Relaxed structures: V(110) on La2O3(0001) (A-type sesquioxide structure)

The metal film is strained to fit the substrate, and the learned potential PET-MAD placed it. DFT then relaxed the substrate's upper half and the film's two nearest planes, with the rest of the film rigid.

The substrate's slab alone (24 La and 36 O atoms), relaxed in r2SCAN+rVV10:
60
Lattice="-7.8573 0 0 1.9643 -10.207 0 0 0 29.8513" pbc="T T F"
O -5.888 -7.935 5.5
O -1.959 -7.935 5.5
O -3.923 -4.532 5.5
O 0.005 -4.532 5.5
O -5.887 -1.13 5.5
O -1.959 -1.13 5.5
La -3.911 -9.06 6.103
La 0.018 -9.06 6.103
La -5.875 -5.658 6.103
La -1.947 -5.658 6.103
La -3.911 -2.256 6.103
La 0.017 -2.256 6.103
O -3.948 -6.819 7.605
O -0.019 -6.819 7.605
O -5.912 -3.417 7.605
O -1.983 -3.417 7.605
O -3.948 -0.015 7.605
O -0.019 -0.015 7.605
La -5.889 -7.936 9.084
La -1.96 -7.936 9.084
La -3.925 -4.534 9.084
La 0.004 -4.534 9.084
La -5.889 -1.131 9.084
La -1.96 -1.131 9.084
O -3.929 -9.073 9.743
O 0 -9.073 9.743
O -5.893 -5.67 9.743
O -1.964 -5.67 9.743
O -3.929 -2.268 9.743
O 0 -2.268 9.743
O -5.893 -7.939 11.527
O -1.964 -7.939 11.527
O -3.929 -4.536 11.527
O 0 -4.536 11.527
O -5.893 -1.134 11.527
O -1.964 -1.134 11.527
La -3.928 -9.075 12.184
La 0.001 -9.075 12.184
La -5.892 -5.673 12.184
La -1.963 -5.673 12.184
La -3.928 -2.27 12.184
La 0.001 -2.27 12.184
O -1.969 -10.2 13.665
O 1.959 -10.2 13.665
O -3.934 -6.797 13.665
O -0.005 -6.797 13.665
O -5.898 -3.395 13.665
O -1.969 -3.395 13.665
La -5.895 -7.951 15.169
La -1.966 -7.951 15.169
La -3.93 -4.549 15.169
La -0.002 -4.549 15.169
La -5.895 -1.146 15.169
La -1.966 -1.146 15.169
O -3.932 -9.079 15.774
O -0.003 -9.079 15.774
O -5.896 -5.677 15.774
O -1.968 -5.677 15.774
O -3.932 -2.274 15.774
O -0.003 -2.274 15.774

The strained film alone (52 V atoms), relaxed in r2SCAN+rVV10:
52
Lattice="-7.8573 0 0 1.9643 -10.207 0 0 0 29.8513" pbc="T T F"
V -3.273 -10.157 18.126
V -0.403 -9.372 18.126
V -5.389 -8.587 18.126
V -2.518 -7.802 18.126
V 0.353 -7.017 18.126
V -4.633 -6.231 18.126
V -1.762 -5.446 18.126
V -6.749 -4.661 18.126
V -3.878 -3.876 18.126
V -1.007 -3.091 18.126
V -5.993 -2.306 18.126
V -3.122 -1.52 18.126
V -0.251 -0.736 18.126
V -1.837 -9.764 20.149
V 1.034 -8.979 20.149
V -3.952 -8.194 20.149
V -1.082 -7.409 20.149
V -6.068 -6.624 20.149
V -3.197 -5.839 20.149
V -0.326 -5.053 20.149
V -5.312 -4.268 20.149
V -2.441 -3.483 20.149
V 0.43 -2.698 20.149
V -4.557 -1.913 20.149
V -1.686 -1.128 20.149
V -6.672 -0.343 20.149
V -3.271 -10.157 22.261
V -0.4 -9.372 22.261
V -5.386 -8.587 22.261
V -2.516 -7.802 22.261
V 0.355 -7.017 22.261
V -4.631 -6.231 22.261
V -1.76 -5.446 22.261
V -6.747 -4.661 22.261
V -3.875 -3.876 22.261
V -1.005 -3.091 22.261
V -5.991 -2.306 22.261
V -3.12 -1.521 22.261
V -0.249 -0.735 22.261
V -1.836 -9.765 24.365
V 1.035 -8.979 24.365
V -3.951 -8.194 24.365
V -1.08 -7.409 24.365
V -6.066 -6.624 24.365
V -3.196 -5.839 24.365
V -0.325 -5.054 24.365
V -5.311 -4.269 24.365
V -2.44 -3.483 24.365
V 0.431 -2.698 24.365
V -4.555 -1.913 24.365
V -1.685 -1.128 24.365
V -6.671 -0.343 24.365
